Relaxed point defects in Pd3Ga (P63/mmc)

Each is one defect in a periodic cell, named by the atoms that it adds and removes. Nearby atoms may have rearranged, and its site needn't be the most stable one. Unless it was free, the lattice is the bulk crystal's, which may come from another functional.

One Ga vacancy (Ga11Pd36), relaxed in r2SCAN:
47
Lattice="0 -9.6249 0 -8.3354 4.8125 0 13.8924 -24.0623 -8.7874" pbc="T T T"
Pd 9.7 -28.059 -7.689
Pd 8.37 -25.675 -7.667
Ga 11.114 -25.666 -7.687
Pd 4.158 -23.226 -7.667
Pd 6.956 -23.226 -7.711
Pd 9.749 -23.246 -7.689
Pd 5.557 -20.882 -7.689
Ga 8.335 -20.854 -7.691
Pd 11.08 -20.862 -7.711
Pd 4.143 -18.473 -7.667
Pd 6.97 -18.473 -7.711
Ga 5.564 -22.505 -5.513
Pd 8.349 -22.433 -5.485
Pd 4.178 -20.109 -5.476
Pd 6.961 -20.077 -5.485
Pd 1.434 -20.014 -5.476
Ga 2.815 -17.616 -5.513
Pd 5.587 -17.619 -5.514
Ga 8.291 -17.629 -5.513
Pd 4.175 -15.279 -5.514
Pd 1.36 -15.24 -5.485
Pd 6.908 -15.226 -5.514
Pd 2.723 -12.814 -5.476
Pd 2.778 -16.048 -3.295
Pd -1.384 -13.632 -3.295
Pd 1.36 -13.632 -3.258
Pd 4.197 -13.632 -3.333
Pd -0.012 -11.256 -3.333
Ga -2.778 -11.229 -3.306
Ga 2.778 -11.229 -3.295
Pd -1.394 -8.82 -3.295
Pd 1.406 -8.799 -3.258
Pd 4.151 -8.799 -3.333
Pd -2.766 -6.443 -3.258
Ga 0 -6.417 -3.285
Pd -1.404 -10.452 -1.106
Pd 1.378 -10.484 -1.115
Pd -5.502 -8.001 -1.115
Ga -2.734 -8.004 -1.078
Pd -0.03 -7.994 -1.077
Pd 1.382 -5.654 -1.077
Pd -4.212 -5.577 -1.115
Pd -1.351 -5.601 -1.077
Ga -0.007 -3.255 -1.078
Ga -5.594 -3.179 -1.078
Pd -2.792 -3.183 -1.106
Pd -4.139 -0.803 -1.106
